Relaxed crystal structures

Sn5Ge4 (R-3m), relaxed in r2SCAN:
{"group": "R-3m", "cell": {"a": 4.255, "c": 49.665}, "sites": [["Sn", "3a", 0, 0, 0], ["Sn", "6c", 0, 0, 0.3661], ["Sn", "6c", 0, 0, 0.424], ["Ge", "6c", 0, 0, 0.1095], ["Ge", "6c", 0, 0, 0.1592]]}

Sn5Ge4 (P-3m1), relaxed in r2SCAN:
{"group": "P-3m1", "cell": {"a": 4.368, "c": 32.171}, "sites": [["Sn", "2d", "1/3", "2/3", 0.0173], ["Sn", "2d", "1/3", "2/3", 0.1053], ["Ge", "2c", 0, 0, 0.1325], ["Ge", "2c", 0, 0, 0.2091], ["Sn", "2d", "2/3", "1/3", 0.2363], ["Sn", "2d", "2/3", "1/3", 0.3248], ["Ge", "2d", "1/3", "2/3", 0.352], ["Ge", "2d", "1/3", "2/3", 0.4286], ["Sn", "2c", 0, 0, 0.4557]]}

Sn5Ge4 (I-4m2), relaxed in r2SCAN:
{"group": "I-4m2", "cell": {"a": 13.106, "c": 6.178}, "sites": [["Sn", "2a", 0, 0, 0], ["Sn", "2c", 0, 0.5, 0.25], ["Sn", "8i", 0.1739, 0, 0.7395], ["Sn", "8h", 0.3331, 0.8331, 0.25], ["Ge", "8i", 0.3351, 0, 0.0003], ["Ge", "8g", 0.3318, 0.3318, 0]]}

Sn5Ge4 (P-3), relaxed in r2SCAN:
{"group": "P-3", "cell": {"a": 7.985, "c": 28.943}, "sites": [["Ge", "2d", "2/3", "1/3", 0.0169], ["Ge", "6g", 0.1569, 0.3364, 0.0136], ["Ge", "2d", "2/3", "1/3", 0.1017], ["Ge", "6g", 0.1557, 0.3365, 0.0986], ["Ge", "2c", 0, 0, 0.1243], ["Ge", "6g", 0.5161, -0.0007, 0.1303], ["Sn", "6g", 0.634, 0.0004, 0.2186], ["Sn", "2c", 0, 0, 0.217], ["Sn", "2d", "1/3", "2/3", 0.2606], ["Sn", "2d", "2/3", "1/3", 0.2609], ["Sn", "2c", 0, 0, 0.3372], ["Sn", "2d", "1/3", "2/3", 0.3578], ["Sn", "2d", "2/3", "1/3", 0.3581], ["Sn", "6g", 0.3166, -0.0002, 0.3846], ["Sn", "6g", 0.3319, -0.0001, 0.4831]]}

Sn5Ge4 (R-3m), relaxed in r2SCAN:
{"group": "R-3m", "cell": {"a": 4.366, "c": 96.54}, "sites": [["Sn", "6c", "2/3", "1/3", 0.0058], ["Sn", "6c", "2/3", "1/3", 0.0352], ["Ge", "6c", "1/3", "2/3", 0.0442], ["Ge", "6c", "1/3", "2/3", 0.0698], ["Sn", "6c", 0, 0, 0.0788], ["Sn", "6c", 0, 0, 0.1083], ["Ge", "6c", "2/3", "1/3", 0.1173], ["Ge", "6c", "2/3", "1/3", 0.1429], ["Sn", "6c", "1/3", "2/3", 0.1519]]}

Sn5Ge4 (P3), relaxed in r2SCAN:
{"group": "P3", "cell": {"a": 7.998, "c": 38.641}, "sites": [["Ge", "1c", "2/3", "1/3", 0.8164], ["Ge", "3d", 0.1792, 0.33, 0.8145], ["Ge", "1a", 0, 0, 0.8386], ["Ge", "3d", 0.4886, -0.001, 0.8363], ["Ge", "1a", 0, 0, 0.9019], ["Ge", "3d", 0.4918, -0.0022, 0.9003], ["Ge", "1b", "1/3", "2/3", 0.9219], ["Ge", "3d", 0.3351, 0.1738, 0.9221], ["Ge", "1b", "1/3", "2/3", 0.9851], ["Ge", "3d", 0.3349, 0.1742, 0.9859], ["Ge", "1c", "2/3", "1/3", 0.0082], ["Ge", "3d", 0.1597, 0.3353, 0.0068], ["Ge", "1c", "2/3", "1/3", 0.072], ["Ge", "3d", 0.1565, 0.336, 0.0704], ["Ge", "1a", 0, 0, 0.0895], ["Ge", "3d", 0.5157, 0.0001, 0.0937], ["Sn", "3d", 0.6342, 0.0009, 0.16], ["Sn", "1a", 0, 0, 0.1588], ["Sn", "1b", "1/3", "2/3", 0.1913], ["Sn", "1c", "2/3", "1/3", 0.1917], ["Sn", "1a", 0, 0, 0.248], ["Sn", "1b", "1/3", "2/3", 0.2642], ["Sn", "1c", "2/3", "1/3", 0.2645], ["Sn", "3d", 0.3158, -0.0002, 0.2839], ["Sn", "3d", 0.3305, 0.0003, 0.3576], ["Sn", "3d", 0.6649, -0.0005, 0.3827], ["Sn", "3d", 0.6662, -0.0013, 0.4562], ["Sn", "1a", 0, 0, 0.4817], ["Sn", "1b", "1/3", "2/3", 0.4817], ["Sn", "1c", "2/3", "1/3", 0.4802], ["Sn", "1a", 0, 0, 0.5558], ["Sn", "1b", "1/3", "2/3", 0.5554], ["Sn", "1c", "2/3", "1/3", 0.5533], ["Sn", "3d", 0.338, 0.0033, 0.5797], ["Sn", "3d", 0.338, 0.0098, 0.6534], ["Sn", "3d", 0.6623, -0.0126, 0.679], ["Sn", "3d", 0.2317, 0.2162, 0.7504], ["Sn", "1c", "2/3", "1/3", 0.748]]}

Sn5Ge4 (P-3), relaxed in r2SCAN:
{"group": "P-3", "cell": {"a": 7.57, "c": 21.422}, "sites": [["Sn", "2c", 0, 0, 0.0666], ["Sn", "2d", "1/3", "2/3", 0.0667], ["Sn", "2d", "2/3", "1/3", 0.0661], ["Ge", "6g", 0.3342, 0.0005, 0.1072], ["Ge", "6g", 0.3344, 0.0002, 0.2223], ["Sn", "6g", 0.6683, -0.0005, 0.263], ["Sn", "6g", 0.6697, -0.0124, 0.3958], ["Ge", "2c", 0, 0, 0.4419], ["Sn", "2d", "2/3", "1/3", 0.4418], ["Ge", "2d", "1/3", "2/3", 0.4353]]}

Sn5Ge4 (C2/m), relaxed in r2SCAN:
{"group": "C2/m", "cell": {"a": 7.566, "b": 13.111, "c": 32.143, "beta": 90.03}, "sites": [["Ge", "4i", 0.3461, 0, 0.0116], ["Sn", "8j", 0.3271, 0.3394, 0.0161], ["Sn", "4i", 0.333, 0, 0.094], ["Ge", "8j", 0.3324, 0.3337, 0.0985], ["Sn", "4i", 0.9874, 0, 0.1264], ["Sn", "8j", 0.0052, 0.3272, 0.1263], ["Sn", "4i", -0.0003, 0, 0.2149], ["Sn", "8j", -0.0004, 0.3329, 0.2148], ["Ge", "4i", 0.6662, 0, 0.2418], ["Ge", "8j", 0.6664, 0.3333, 0.2421], ["Ge", "4i", 0.6661, 0, 0.3185], ["Ge", "8j", 0.6668, 0.3335, 0.3187], ["Sn", "4i", 0.3334, 0, 0.346], ["Sn", "8j", 0.3331, 0.3334, 0.3458], ["Sn", "4i", 0.3334, 0, 0.4346], ["Sn", "8j", 0.3332, 0.3334, 0.4344], ["Ge", "4i", -0.0001, 0, 0.4617], ["Ge", "8j", -0.0001, 0.3332, 0.4617]]}

Sn5Ge4 (C2/m), relaxed in r2SCAN:
{"group": "C2/m", "cell": {"a": 14.487, "b": 4.367, "c": 18.027, "beta": 111.38}, "sites": [["Sn", "4i", 0.0035, 0, 0.4224], ["Sn", "4i", 0.1039, 0, 0.0147], ["Sn", "4i", 0.208, 0, 0.451], ["Sn", "4i", 0.3431, 0, 0.7661], ["Sn", "4i", 0.4493, 0, 0.2045], ["Ge", "4i", 0.1336, 0, 0.8776], ["Ge", "4i", 0.2406, 0, 0.3156], ["Ge", "4i", 0.3132, 0, 0.9032], ["Ge", "4i", 0.4195, 0, 0.3416]]}
